Relaxed point defects in V2WO8 (Cm)

Each is one defect in a periodic cell, named by the atoms that it adds and removes. Nearby atoms may have rearranged, and its site needn't be the most stable one. Unless it was free, the lattice is the bulk crystal's, which may come from another functional.

O in place of one W atom (O73V18W8, charge -3, atomic moments summing to 0.9 μB), loosely relaxed in r2SCAN:
99
Lattice="0 10.9936 0 9.4921 5.4968 -4.1075 0.0253 0 -12.321" pbc="T T T"
O 9.197 7.312 -16.109
O 9.126 10.984 -16.127
O 9.17 14.66 -16.102
O 7.239 14.643 -14.056
O 7.275 7.321 -14.034
O 7.275 10.975 -14.013
O 2.662 10.554 -13.25
W 3.696 3.595 -12.355
V 9.493 9.163 -12.379
V 9.498 12.778 -12.366
W 3.678 7.319 -12.223
O 1.731 3.725 -12.099
O 1.815 10.924 -12.111
O 5.578 3.71 -11.996
O 7.656 5.48 -11.96
O 1.713 7.243 -12.014
O 5.592 7.2 -11.958
O 9.199 7.305 -12.008
O 9.247 10.982 -12.005
O 9.189 14.653 -12.003
O 7.63 9.122 -11.872
O 7.635 12.839 -11.871
O 3.611 12.949 -11.856
O 3.617 5.433 -11.798
O 5.61 10.985 -11.818
O 3.67 8.949 -11.656
V 7.254 7.302 -11.501
V 7.248 14.656 -11.514
V 7.164 10.982 -11.42
O 0.078 3.659 -9.875
O 9.403 5.496 -9.877
O 0.055 7.303 -9.862
O 7.205 7.272 -9.892
O 0.211 10.978 -9.903
O 7.182 14.696 -9.908
O 3.625 7.115 -9.816
O 7.257 10.986 -9.773
O 3.455 11.28 -9.792
O 3.639 3.668 -9.713
V 9.469 5.491 -8.282
V 0.053 10.971 -8.295
W 3.596 7.33 -8.116
W 3.574 11.069 -8.127
W 3.589 3.686 -8
O 3.653 9.177 -8.005
O 5.475 11.02 -7.884
O 9.148 14.67 -7.869
O 1.728 3.645 -7.788
O 7.561 5.495 -7.764
O 5.49 7.332 -7.761
O 9.146 7.311 -7.848
O 1.754 7.362 -7.804
O 7.57 9.139 -7.806
O 9.175 10.991 -7.843
O 7.582 12.844 -7.806
O 5.509 3.665 -7.73
O 1.723 10.974 -7.695
O 3.636 5.513 -7.589
V 7.174 10.991 -7.508
O 3.636 12.853 -7.529
V 7.2 7.33 -7.391
V 7.212 14.653 -7.38
O 7.132 10.989 -5.893
O 7.198 7.332 -5.783
O 9.456 9.147 -5.816
O 3.744 10.757 -5.799
O 9.489 12.833 -5.792
O 7.239 14.646 -5.773
O 0.068 3.642 -5.689
O 3.582 3.769 -5.695
O 0.081 7.32 -5.707
O 3.614 7.576 -5.62
V 9.484 5.504 -4.187
V 0.018 3.657 -4.09
V 0.013 7.317 -4.106
W 3.628 11.006 -4.099
W 3.621 3.746 -3.957
W 3.614 7.456 -3.882
O 1.736 10.987 -3.921
O 3.635 12.815 -3.872
O 1.749 3.645 -3.671
O 5.503 3.685 -3.747
O 7.57 5.498 -3.701
O 3.603 5.573 -3.682
O 1.734 7.382 -3.666
O 5.502 7.367 -3.674
O 7.564 9.15 -3.689
O 7.548 12.813 -3.691
O 5.466 10.992 -3.626
O 3.595 9.263 -3.392
V 7.235 7.33 -3.312
V 7.217 10.972 -3.289
V 7.233 14.628 -3.335
O 3.683 3.588 -1.811
O 3.647 7.351 -1.672
O 0.034 10.984 -1.681
O 2.904 11.551 -1.68
V 0.031 3.677 -0.102
V 0.023 7.313 -0.077

V in place of one O atom (O71V19W9, charge +5), loosely relaxed in r2SCAN:
99
Lattice="0 10.9936 0 9.4921 5.4968 -4.1075 0.0253 0 -12.321" pbc="T T T"
O 9.163 7.334 -16.128
O 9.16 14.667 -16.141
O 9.15 11.001 -16.013
O 7.391 7.41 -13.988
O 7.25 11.005 -13.97
O 7.388 14.59 -14.003
O 5.493 3.539 -12.306
W 3.482 3.666 -12.309
O 7.608 5.5 -12.331
W 3.49 7.31 -12.311
O 5.494 7.459 -12.3
W 3.682 10.986 -12.295
O 1.728 10.993 -12.101
V 7.152 14.642 -12.084
V 7.148 7.328 -12.029
O 9.214 7.273 -11.992
O 5.518 10.992 -11.992
O 9.208 14.716 -11.995
O 3.799 5.492 -11.944
O 3.593 9.147 -11.921
O 7.613 9.105 -11.883
O 9.21 10.998 -11.875
O 3.589 12.835 -11.915
O 7.607 12.885 -11.896
O 1.714 3.757 -11.839
O 1.718 7.254 -11.839
V 7.256 10.985 -11.56
O 6.879 4.116 -10.298
O 6.879 6.86 -10.284
O 0.245 10.995 -9.966
O 7.183 11 -9.975
O 3.763 3.741 -9.868
O 3.769 7.241 -9.861
O 3.615 10.982 -9.872
O 0.081 3.69 -9.758
O 0.087 7.31 -9.756
O 9.355 8.993 -9.796
O 9.364 13 -9.795
V 6.848 5.468 -9.26
O 8.724 5.486 -9.305
V 0.105 10.998 -8.371
V 0.11 3.647 -8.17
V 0.116 7.353 -8.168
V 9.473 9.166 -8.213
V 9.487 12.822 -8.212
W 3.711 3.681 -8.144
W 3.714 7.297 -8.138
W 3.656 10.983 -8.149
O 5.805 4.134 -8.012
O 5.815 6.852 -8
O 9.095 11 -7.905
O 1.879 3.586 -7.835
O 1.884 7.415 -7.831
O 3.936 9.114 -7.841
O 1.842 10.985 -7.771
O 5.55 11.002 -7.79
O 3.919 12.861 -7.847
O 3.626 5.491 -7.68
O 7.473 9.197 -7.708
O 7.479 12.815 -7.716
O 9.011 7.332 -7.554
O 9.035 14.662 -7.537
V 7.181 11.01 -7.279
V 7.21 7.542 -7.126
V 7.219 14.471 -7.129
O 3.845 3.59 -5.771
O 9.378 5.51 -5.822
O 3.855 7.373 -5.768
O 3.72 10.979 -5.785
O 7.168 11.011 -5.678
O 6.994 7.373 -5.53
O 6.995 14.645 -5.533
W 3.615 3.624 -4.06
W 3.63 7.316 -4.056
V 9.456 9.175 -4.134
W 3.71 10.967 -4.061
V 9.461 12.826 -4.136
O 1.712 3.688 -3.901
O 1.723 7.315 -3.898
O 1.673 11.005 -3.901
O 3.614 5.489 -3.755
O 3.524 9.165 -3.68
O 7.566 9.174 -3.663
V 0.019 10.989 -3.666
O 5.488 11.002 -3.673
O 3.523 12.809 -3.681
O 7.567 12.829 -3.67
O 7.56 5.503 -3.607
O 5.446 3.638 -3.461
O 5.449 7.372 -3.45
V 7.19 7.345 -3.303
V 7.183 14.666 -3.329
V 7.247 11.005 -3.249
O 3.327 3.678 -1.698
O 3.33 7.295 -1.7
O 3.621 10.99 -1.696
O 0.058 3.746 -1.622
O 0.064 7.252 -1.624
V 0.017 11.002 -0.049

V in place of one O atom (O71V19W9, charge +7), loosely relaxed in r2SCAN:
99
Lattice="0 10.9936 0 9.4921 5.4968 -4.1075 0.0253 0 -12.321" pbc="T T T"
O 9.211 7.326 -16.157
O 9.21 10.986 -16.167
O 9.282 14.648 -16.112
O 7.282 7.291 -14.024
O 7.287 11.024 -14.023
O 7.304 14.65 -14.046
W 3.607 3.641 -12.288
W 3.703 7.264 -12.259
W 3.708 11.019 -12.26
O 5.471 10.895 -12.053
O 5.439 3.65 -12.002
O 1.703 3.658 -11.965
O 5.469 7.404 -12.046
O 3.487 5.499 -11.936
O 7.61 5.482 -11.905
O 9.168 7.277 -11.912
O 7.592 9.156 -11.919
O 9.167 11.035 -11.9
O 3.476 12.785 -11.932
O 7.606 12.826 -11.899
O 1.59 7.401 -11.847
O 3.301 9.146 -11.782
O 1.591 10.9 -11.837
O 9.155 14.649 -11.783
V 7.255 7.34 -11.559
V 7.258 10.97 -11.553
V 7.161 14.651 -11.532
V 1.449 9.149 -11.208
O 7.153 7.321 -9.972
O 7.147 10.988 -9.965
O 3.606 3.636 -9.907
O 3.61 7.295 -9.925
O 3.619 10.981 -9.925
O 7.114 14.656 -9.937
O 0.063 3.664 -9.794
O 9.469 9.138 -9.841
O 1.254 9.141 -9.651
W 3.611 3.63 -8.183
V 0.067 3.66 -8.204
W 3.655 7.297 -8.193
V 9.496 9.12 -8.245
W 3.647 10.963 -8.192
O 1.669 7.277 -7.859
O 9.127 7.287 -7.872
O 5.464 7.363 -7.867
O 5.458 10.942 -7.859
O 1.666 11.019 -7.872
O 9.139 11.012 -7.879
O 1.75 3.662 -7.783
O 5.46 3.651 -7.8
O 3.567 5.493 -7.831
O 7.555 5.49 -7.765
O 3.48 9.141 -7.827
O 7.573 9.158 -7.797
O 3.555 12.787 -7.825
O 7.569 12.822 -7.774
O 9.146 14.665 -7.826
V 0.052 7.327 -7.394
V 7.178 7.337 -7.405
V 0.05 10.993 -7.394
V 7.172 10.978 -7.413
V 7.154 14.658 -7.383
O 3.641 3.636 -5.774
O 3.633 7.306 -5.784
O 7.158 7.333 -5.807
O 3.629 10.963 -5.781
O 7.164 10.988 -5.815
O 7.211 14.651 -5.777
O 0.019 7.33 -5.703
O 0.022 10.993 -5.709
V 9.369 5.652 -4.33
V 9.363 12.66 -4.338
W 3.576 3.629 -4.061
W 3.662 7.295 -4.065
W 3.663 10.959 -4.063
V 0.024 7.271 -3.908
V 0.025 10.975 -3.902
O 1.728 3.661 -3.776
O 1.713 7.301 -3.767
O 1.712 10.995 -3.77
O 3.616 5.49 -3.683
O 7.62 5.485 -3.736
O 5.497 7.357 -3.671
O 3.553 9.141 -3.687
O 7.618 9.157 -3.678
O 5.498 10.952 -3.671
O 3.61 12.793 -3.684
O 7.615 12.825 -3.74
O 5.482 3.66 -3.643
V 7.199 7.36 -3.294
V 7.201 10.953 -3.293
V 7.155 14.653 -3.318
O 0.031 0.059 -1.827
O 0.026 7.267 -1.836
O 3.55 3.638 -1.679
O 0.044 3.654 -1.743
O 3.516 7.35 -1.647
O 3.515 10.935 -1.648
V 0.036 3.658 -0.145

W in place of one O atom (O71V18W10, charge +6), loosely relaxed in r2SCAN:
99
Lattice="0 10.9936 0 9.4921 5.4968 -4.1075 0.0253 0 -12.321" pbc="T T T"
O 9.174 7.329 -16.135
O 9.174 14.675 -16.148
O 9.159 11.004 -16.008
O 7.429 7.419 -14.008
O 7.248 11.012 -13.982
O 7.43 14.573 -14.033
O 5.491 3.551 -12.376
O 5.491 7.451 -12.365
W 3.463 3.668 -12.309
O 7.591 5.495 -12.34
W 3.469 7.3 -12.311
V 0.063 11.005 -12.327
W 3.707 10.98 -12.286
V 7.141 14.631 -12.186
V 7.133 7.337 -12.111
O 1.736 10.997 -12.083
O 9.216 7.267 -12.002
O 5.531 10.99 -11.99
O 9.209 14.716 -12
O 3.824 5.491 -11.941
O 3.604 9.138 -11.929
O 7.601 9.105 -11.902
O 9.199 10.996 -11.865
O 3.605 12.84 -11.922
O 7.596 12.882 -11.917
O 1.71 3.767 -11.813
O 1.715 7.242 -11.809
V 7.263 10.988 -11.543
O 6.835 4.064 -10.338
O 6.839 6.899 -10.324
O 0.227 10.992 -9.979
O 7.179 11.002 -9.958
O 3.634 10.977 -9.875
O 0.073 3.693 -9.754
O 3.744 3.767 -9.834
O 3.756 7.218 -9.823
O 9.332 8.978 -9.807
O 9.349 13.011 -9.817
O 0.079 7.307 -9.749
O 8.737 5.482 -9.316
W 6.872 5.455 -9.233
V 0.109 10.996 -8.381
V 0.077 3.637 -8.167
V 0.081 7.36 -8.162
V 9.475 9.174 -8.23
W 3.663 10.98 -8.153
V 9.493 12.816 -8.238
W 3.659 3.677 -8.115
W 3.663 7.3 -8.104
O 5.837 4.15 -8.01
O 5.873 6.818 -7.995
O 9.104 10.998 -7.928
O 3.915 12.86 -7.854
O 1.857 3.598 -7.805
O 1.866 7.41 -7.802
O 3.953 9.115 -7.84
O 1.842 10.979 -7.79
O 5.556 11.014 -7.773
O 7.472 9.198 -7.698
O 7.498 12.829 -7.713
O 3.674 5.492 -7.625
O 9.024 7.329 -7.538
O 9.077 14.656 -7.527
V 7.187 11.021 -7.282
V 7.242 7.556 -7.09
V 7.253 14.479 -7.097
O 3.872 3.568 -5.767
O 9.387 5.512 -5.808
O 3.89 7.394 -5.764
O 3.691 10.982 -5.777
O 7.191 11.016 -5.682
O 6.994 7.378 -5.503
O 7.007 14.688 -5.509
W 3.612 3.619 -4.06
W 3.632 7.323 -4.056
V 9.457 9.178 -4.132
W 3.728 10.97 -4.053
V 9.464 12.828 -4.136
O 1.715 3.698 -3.939
O 1.73 7.296 -3.942
O 1.659 11 -3.854
O 3.64 5.485 -3.781
O 3.514 9.166 -3.669
O 7.573 9.176 -3.673
O 5.497 11.003 -3.695
O 3.508 12.803 -3.666
O 7.573 12.834 -3.694
O 7.555 5.505 -3.597
V 0.033 10.976 -3.57
O 5.448 3.621 -3.439
O 5.45 7.379 -3.418
V 7.177 14.667 -3.364
V 7.186 7.343 -3.323
V 7.261 11.006 -3.259
O 3.29 3.689 -1.697
O 3.291 7.278 -1.699
O 3.631 10.987 -1.686
O 0.073 3.75 -1.619
O 0.088 7.252 -1.621

W in place of one O atom (O71V18W10, charge +8), loosely relaxed in r2SCAN:
99
Lattice="0 10.9936 0 9.4921 5.4968 -4.1075 0.0253 0 -12.321" pbc="T T T"
O 9.254 7.297 -16.075
O 9.261 11.05 -16.115
O 9.293 14.703 -15.79
O 7.25 11.035 -14.054
O 7.306 7.287 -13.972
O 7.244 14.664 -13.914
W 3.629 7.364 -12.402
W 3.657 10.991 -12.36
W 3.555 3.69 -12.279
O 5.425 7.409 -12.091
O 9.13 11.073 -12.072
O 5.381 3.768 -11.96
O 3.436 5.631 -11.985
O 9.27 7.239 -12.041
O 7.617 9.152 -12.008
O 5.428 10.887 -12.033
O 3.495 12.759 -12.032
O 1.728 3.693 -11.887
O 7.559 5.472 -11.931
V 9.313 5.478 -11.853
O 7.453 12.797 -11.928
V 7.177 7.425 -11.665
O 1.737 7.689 -11.734
O 1.75 10.692 -11.681
O 3.549 9.153 -11.607
V 7.205 10.976 -11.602
O 9.058 14.589 -11.598
V 7.084 14.513 -11.485
W 1.783 9.176 -10.267
O 7.154 7.372 -10.074
O 7.205 10.937 -10.015
O 3.622 3.611 -9.909
O 9.327 12.718 -9.881
O 7.018 14.569 -9.893
O 0.117 3.667 -9.82
O 0.537 7.922 -9.505
O 3.241 10.5 -9.508
O 3 8.029 -9.388
O 0.835 10.397 -9.149
W 3.643 3.601 -8.19
V 0.111 3.729 -8.234
O 7.602 5.515 -7.951
O 3.655 5.589 -8.04
O 9.179 7.282 -7.988
O 5.46 7.543 -7.967
O 5.591 10.927 -7.99
O 9.158 14.704 -8.012
V 0.114 7.363 -7.865
O 3.377 12.737 -7.912
O 5.453 3.61 -7.807
O 1.787 3.812 -7.784
O 7.654 9.161 -7.821
W 3.858 10.924 -7.841
O 9.24 11 -7.812
W 3.688 7.359 -7.717
O 7.618 12.817 -7.744
V 7.267 7.33 -7.512
V 7.222 14.689 -7.46
O 1.699 7.221 -7.369
V 7.406 10.982 -7.385
O 3.384 9.277 -7.218
O 0.269 11.028 -5.994
O 7.172 7.27 -5.926
O 7.283 14.763 -5.872
O 0.018 3.697 -5.826
O 3.713 3.699 -5.786
O 3.852 7.165 -5.799
O 7.235 10.963 -5.8
O 3.705 11.292 -5.798
V 0.084 10.99 -4.267
V 0.083 3.652 -4.228
V 9.465 5.538 -4.169
V 0.02 7.335 -4.178
V 9.466 12.817 -4.178
W 3.67 3.714 -4.062
O 1.78 7.364 -3.967
W 3.668 7.358 -4.013
W 3.712 11.104 -4.044
O 3.642 9.203 -3.924
O 1.731 10.993 -3.856
O 1.782 3.658 -3.844
O 5.534 3.658 -3.662
O 7.622 5.494 -3.679
O 7.633 9.166 -3.673
O 5.522 11.029 -3.732
O 7.641 12.882 -3.712
O 3.64 5.527 -3.633
O 5.526 7.362 -3.617
O 3.611 12.863 -3.558
V 7.247 7.336 -3.251
V 7.274 11.001 -3.323
V 7.223 14.68 -3.191
O 3.462 7.506 -1.804
O 3.512 10.833 -1.755
O 0.075 3.616 -1.676
O 3.519 3.719 -1.664
O 0.14 7.429 -1.653
O 0.122 10.953 -1.643
V 0.025 3.654 -0.086

W in place of one V atom (O160V39W21, charge +1), loosely relaxed in r2SCAN:
220
Lattice="9.4669 -9.1614 8.2136 9.4669 9.1614 8.2136 -9.5006 -9.1614 8.2145" pbc="T T T"
O -0.005 0.001 2.477
V 0.002 -3.665 4.074
V -0.006 0.001 4.077
W 3.606 -3.666 4.163
W 3.598 -0.001 4.163
O -1.934 -3.666 4.538
O 1.726 -3.667 4.47
O -0.369 -1.834 4.468
O 3.59 -1.834 4.532
O 1.721 0.001 4.468
O 3.589 1.833 4.533
V -2.292 -5.494 4.932
O -2.323 -5.485 6.533
O 3.607 -3.662 6.545
O 7.158 -3.666 6.522
O 3.597 -0.001 6.544
O 7.159 0 6.513
O 7.158 3.666 6.523
O 0.054 -7.293 6.581
O 0.02 -3.654 6.579
O 0.019 0.001 6.579
V 0.046 -7.283 8.179
V 0.008 -3.646 8.179
V 0.005 0 8.179
W -6.024 -9.163 8.277
W 3.626 -7.327 8.271
W 3.606 -3.662 8.272
W 3.603 -0.001 8.27
O -0.346 -9.16 8.543
O -7.834 -9.162 8.608
O -4.08 -9.16 8.572
O 3.582 -9.162 8.635
O 7.515 -9.161 8.64
O -5.894 -7.338 8.649
O -1.937 -7.311 8.616
O 1.737 -7.315 8.598
O 5.472 -7.325 8.597
O 9.097 -7.329 8.566
O -4.02 -5.503 8.597
O -0.367 -5.484 8.571
O 3.588 -5.497 8.638
O 7.541 -5.49 8.647
O 1.724 -3.659 8.578
O 5.466 -3.664 8.602
O 9.112 -3.66 8.576
O -1.944 -3.648 8.629
O -0.372 -1.827 8.572
O 3.589 -1.832 8.645
O 7.543 -1.829 8.644
O 1.724 0.001 8.584
O 5.466 0.001 8.595
O 9.111 0.001 8.575
O 3.589 1.831 8.645
O 7.543 1.83 8.644
O 5.466 3.665 8.603
O 9.112 3.662 8.576
O 7.541 5.491 8.647
O 9.096 7.331 8.566
W -2.319 -9.16 8.96
V 7.191 -7.311 9.041
V -2.307 -5.435 9.011
V 7.186 -3.652 9.038
V 7.183 0 9.04
V 7.186 3.653 9.038
O 3.605 -10.994 10.649
O 7.147 -11.003 10.639
O -5.906 -9.163 10.645
O 3.605 -7.331 10.649
O 7.147 -7.319 10.639
O -2.329 -5.473 10.61
O 7.148 -3.653 10.637
O 7.138 0 10.64
O 7.148 3.653 10.637
O -0.014 -10.987 10.67
O -2.358 -9.16 10.667
O -0.014 -7.332 10.671
O 9.483 -5.495 10.686
O 0.003 -3.658 10.678
O 3.594 -3.665 10.654
O 9.475 -1.818 10.693
O -0.008 0.001 10.672
O 3.616 -0.001 10.661
O 9.475 1.821 10.693
O 9.483 5.498 10.686
V -0.02 -10.991 12.273
V -0.019 -7.329 12.274
V 9.469 -5.495 12.287
V -0.015 -3.663 12.279
V 9.467 -1.829 12.294
V 9.468 1.83 12.294
W 3.589 -10.995 12.378
W 3.589 -7.331 12.378
W 13.073 -5.498 12.377
W 3.588 -3.668 12.381
W 13.073 -1.834 12.372
W 3.579 -0.001 12.386
W 13.073 1.831 12.372
O -4.028 -12.827 12.699
O -0.381 -12.825 12.67
O 3.576 -12.827 12.749
O -1.948 -10.996 12.744
O 1.706 -10.995 12.665
O 5.451 -10.994 12.712
O -4.041 -9.161 12.711
O -0.382 -9.16 12.673
O 3.572 -9.162 12.749
O -1.948 -7.325 12.745
O 1.707 -7.326 12.666
O 5.451 -7.328 12.712
O 9.098 -7.326 12.681
O -4.028 -5.495 12.7
O -0.381 -5.496 12.67
O 3.576 -5.497 12.75
O 11.193 -5.491 12.684
O -1.947 -3.663 12.743
O 1.71 -3.655 12.683
O 5.454 -3.664 12.714
O 9.096 -3.659 12.677
O 13.059 -3.664 12.747
O -0.384 -1.83 12.672
O 11.193 -1.826 12.68
O 1.706 0.001 12.662
O 9.091 0.001 12.702
O 13.065 -0.001 12.745
O 11.193 1.828 12.679
O 5.455 3.665 12.714
O 9.096 3.661 12.677
O 13.059 3.663 12.746
O 7.529 -9.161 12.754
O 7.533 -5.494 12.752
O 3.589 -1.832 12.755
O 7.532 -1.82 12.778
O 5.459 0 12.764
O 3.588 1.83 12.756
O 7.532 1.822 12.778
V -2.307 -12.827 13.136
V 7.174 -10.994 13.142
V -2.313 -9.161 13.127
V 7.174 -7.328 13.142
V -2.307 -5.496 13.137
V 7.175 -3.667 13.146
V 7.17 0 13.18
O 7.14 -10.993 14.742
O 7.14 -7.33 14.742
O 7.144 -3.676 14.747
O 16.621 -1.835 14.73
O 16.621 1.835 14.73
O 3.574 -14.661 14.765
O -0.011 -14.648 14.796
O -0.004 -10.99 14.794
O 3.572 -10.995 14.76
O -0.004 -7.33 14.794
O 3.572 -7.33 14.76
O 9.487 -5.505 14.793
O 13.074 -5.501 14.759
O -0.011 -3.672 14.796
O 3.574 -3.663 14.765
O 9.52 -1.867 14.795
O 13.075 -1.835 14.759
O 3.481 -0.002 14.765
O 7.157 0 14.801
O 13.075 1.832 14.759
V -0.03 -14.643 16.395
V -0.025 -10.987 16.394
V -0.025 -7.334 16.394
V 9.475 -5.515 16.393
V -0.031 -3.677 16.395
V 9.513 -1.878 16.394
V 18.861 0.001 16.376
W 3.57 -14.66 16.493
W 3.572 -10.995 16.487
W 3.572 -7.331 16.488
W 13.073 -5.503 16.486
W 3.57 -3.668 16.493
W 13.093 -1.837 16.485
O 1.697 -14.669 16.796
O 1.7 -10.999 16.797
O 5.441 -10.991 16.81
O 7.524 -9.161 16.844
O 1.7 -7.322 16.798
O 5.441 -7.33 16.81
O 9.095 -7.333 16.785
O 7.523 -5.512 16.842
O 11.191 -5.5 16.792
O 5.447 -3.659 16.811
O 9.1 -3.676 16.785
O 1.697 -3.649 16.796
O 7.529 -1.848 16.83
O 11.204 -1.844 16.812
O 14.939 -1.836 16.81
O 3.574 -12.831 16.855
O 3.567 -9.162 16.851
O 3.573 -5.493 16.856
O 13.054 -3.666 16.852
O 3.576 -1.824 16.862
V 7.16 -10.976 17.236
V 7.16 -7.346 17.235
V 7.159 -3.725 17.224
V 16.658 -1.85 17.255
O 7.129 -10.986 18.835
O 7.129 -7.337 18.835
O 7.138 -3.689 18.823
O 3.573 -14.659 18.862
O 3.572 -10.995 18.859
O 3.572 -7.331 18.858
O 9.47 -5.501 18.892
O 13.061 -5.499 18.868
O 3.572 -3.665 18.862
V 9.44 -9.16 20.486
V 9.451 -5.497 20.492
W 13.054 -5.497 20.595
O 5.436 -10.995 20.91
O 5.437 -7.327 20.911
O 9.083 -7.33 20.885
O 11.177 -5.504 20.896
O 7.513 -9.161 20.952
O 7.52 -5.497 20.956
V 7.157 -10.995 21.344
V 7.157 -7.327 21.344
O 9.431 -9.16 22.994

V in place of one W atom (O160V41W19, charge -1), loosely relaxed in r2SCAN:
220
Lattice="9.4669 -9.1614 8.2136 9.4669 9.1614 8.2136 -9.5006 -9.1614 8.2145" pbc="T T T"
O 0.062 -0.013 2.465
V 0 -3.681 4.069
V 0.009 -0.015 4.066
W 3.602 -3.678 4.158
W 3.595 -0.025 4.208
O -1.934 -3.678 4.526
O 1.724 -3.686 4.466
O -0.364 -1.848 4.456
O 1.714 -0.014 4.514
O 3.59 -1.86 4.574
O 3.591 1.817 4.584
O -2.333 -5.509 6.513
O 7.153 -3.678 6.512
O 7.172 -0.014 6.526
O 7.152 3.65 6.511
O 0.007 -3.68 6.578
O 3.595 -3.695 6.551
O 0.004 -0.013 6.587
O 3.592 -0.026 6.577
V -0.025 -7.359 8.179
V -0.014 -3.687 8.18
V -0.013 -0.016 8.187
W 3.593 -7.352 8.273
W 3.594 -3.691 8.28
W 3.592 -0.022 8.304
O -7.724 -9.159 8.491
O -5.892 -7.404 8.523
O -4.07 -9.176 8.557
O -0.404 -9.175 8.565
O 3.585 -9.182 8.643
O 7.558 -9.173 8.634
O 1.711 -7.352 8.569
O -1.961 -7.335 8.628
O 5.462 -7.347 8.592
O 9.121 -7.339 8.555
O -4.028 -5.496 8.603
O -0.379 -5.516 8.567
O 7.545 -5.512 8.632
O -1.942 -3.675 8.637
O 1.714 -3.682 8.579
O 5.462 -3.683 8.595
O 9.11 -3.677 8.566
O -0.374 -1.848 8.573
O 7.541 -1.846 8.637
O 1.712 -0.014 8.594
O 5.462 -0.015 8.611
O 9.108 -0.01 8.57
O 7.54 1.822 8.637
O 5.461 3.656 8.597
O 9.106 3.654 8.566
O 7.544 5.489 8.63
O 9.123 7.318 8.555
O 3.582 -5.52 8.651
O 3.584 -1.857 8.66
O 3.585 1.819 8.651
V -2.391 -9.173 8.998
V 7.195 -7.356 9.014
V -2.312 -5.513 9.026
V 7.188 -3.684 9.022
V 7.188 -0.013 9.026
V 7.186 3.66 9.022
O 7.159 -10.997 10.615
O -2.401 -9.175 10.604
O 7.159 -7.351 10.616
O -2.34 -5.512 10.629
O 3.588 -3.707 10.649
O 7.153 -3.684 10.623
O 7.16 -0.014 10.627
O 7.152 3.658 10.623
O -0.006 -11.004 10.68
O 3.588 -11.007 10.657
O -5.907 -9.177 10.718
O 3.586 -7.36 10.657
O -0.009 -7.348 10.679
O 9.488 -5.509 10.681
O -0.002 -3.682 10.686
O 9.485 -1.85 10.687
O 0.004 -0.016 10.696
O 3.583 -0.015 10.655
O 9.485 1.821 10.686
O 9.485 5.483 10.682
V -0.022 -11.008 12.281
V -0.024 -7.349 12.28
V 9.467 -5.513 12.281
V -0.019 -3.683 12.287
V 9.467 -1.85 12.287
V -0.015 -0.017 12.297
V 9.466 1.817 12.286
W 3.585 -11.021 12.386
W 3.584 -7.361 12.385
W 13.068 -5.538 12.37
W 3.586 -3.701 12.378
W 13.069 -1.859 12.374
W 3.588 -0.028 12.388
W 13.069 1.809 12.376
O 3.576 -12.851 12.741
O -4.033 -12.846 12.697
O -0.385 -12.84 12.674
O -1.954 -11.008 12.742
O 1.705 -11.01 12.678
O 5.455 -11.01 12.698
O -4.032 -9.177 12.741
O -0.387 -9.177 12.667
O 7.538 -9.176 12.734
O -1.955 -7.345 12.741
O 1.703 -7.348 12.677
O 5.454 -7.349 12.696
O 9.103 -7.344 12.67
O -4.035 -5.51 12.695
O -0.386 -5.514 12.672
O 7.533 -5.513 12.739
O 11.191 -5.509 12.678
O -1.953 -3.68 12.741
O 1.708 -3.685 12.679
O 5.453 -3.687 12.695
O 9.101 -3.681 12.678
O 13.059 -3.692 12.719
O -0.384 -1.85 12.678
O 3.579 -1.86 12.721
O 11.191 -1.85 12.686
O 7.532 -1.849 12.74
O 1.712 -0.019 12.689
O 5.457 -0.019 12.688
O 9.103 -0.016 12.675
O 13.058 -0.021 12.746
O 7.532 1.818 12.739
O 11.19 1.817 12.687
O 5.454 3.648 12.697
O 9.101 3.649 12.677
O 13.059 3.647 12.729
O 3.576 -9.186 12.766
O 3.576 -5.525 12.755
O 3.579 1.806 12.759
V -2.312 -12.838 13.126
V 7.177 -11.005 13.125
V -2.314 -9.175 13.139
V 7.177 -7.345 13.125
V -2.313 -5.512 13.125
V 7.175 -3.681 13.127
V 7.176 -0.014 13.123
V 7.175 3.652 13.127
O 3.585 -14.695 14.734
O 7.141 -11.004 14.726
O 7.142 -7.345 14.726
O 3.582 -3.682 14.738
O 7.136 -3.683 14.727
O 16.622 -1.845 14.727
O 3.602 -0.07 14.719
O 7.135 -0.014 14.722
O 16.623 1.818 14.727
O -0.003 -14.667 14.78
O 3.581 -11.051 14.752
O -0.006 -11.005 14.787
O -0.007 -7.341 14.788
O 3.578 -7.348 14.753
O 9.477 -5.509 14.792
O 13.06 -5.499 14.767
O -0.003 -3.678 14.781
O 13.063 -1.867 14.758
O 9.467 -1.837 14.79
O -0.014 -0.011 14.757
O 9.463 1.81 14.791
O 13.063 1.816 14.756
V 3.587 -0.081 16.347
V -0.016 -14.675 16.383
V -0.022 -11.006 16.389
V -0.024 -7.338 16.39
V 9.455 -5.505 16.394
V -0.022 -3.668 16.383
V 9.446 -1.83 16.392
V 0.05 -0.007 16.361
W 3.578 -14.783 16.464
W 3.578 -11.071 16.484
W 3.578 -7.358 16.484
W 13.06 -5.513 16.495
W 3.578 -3.653 16.471
W 13.061 -1.855 16.488
O 1.703 -14.672 16.783
O 3.561 -12.867 16.837
O 1.694 -10.995 16.792
O 5.449 -11.004 16.814
O 3.571 -9.189 16.824
O 1.694 -7.337 16.795
O 5.449 -7.34 16.814
O 9.092 -7.34 16.788
O 3.571 -5.507 16.833
O 7.525 -5.507 16.849
O 11.18 -5.509 16.797
O 1.698 -3.678 16.789
O 5.442 -3.669 16.814
O 9.091 -3.674 16.782
O 7.513 -1.851 16.842
O 3.558 -1.819 16.778
O 11.179 -1.84 16.786
O 14.929 -1.846 16.806
O 7.527 -9.172 16.856
O 13.048 -3.68 16.879
V 7.163 -11.007 17.244
V 7.164 -7.337 17.244
V 7.163 -3.669 17.24
V 16.662 -1.827 17.227
O 7.13 -11.008 18.845
O 7.132 -7.337 18.846
O 7.131 -3.675 18.843
O 3.567 -14.746 18.856
O 3.57 -11.015 18.861
O 3.569 -7.357 18.861
O 9.466 -5.509 18.899
O 13.053 -5.529 18.872
O 3.569 -3.644 18.858
V 9.448 -5.512 20.5
W 13.053 -5.53 20.603
O 5.433 -11.011 20.916
O 5.433 -7.345 20.916
O 9.083 -7.343 20.891
O 11.173 -5.516 20.897
O 7.513 -9.176 20.955
O 7.514 -5.511 20.956
V 7.156 -11.008 21.341
V 7.157 -7.343 21.341
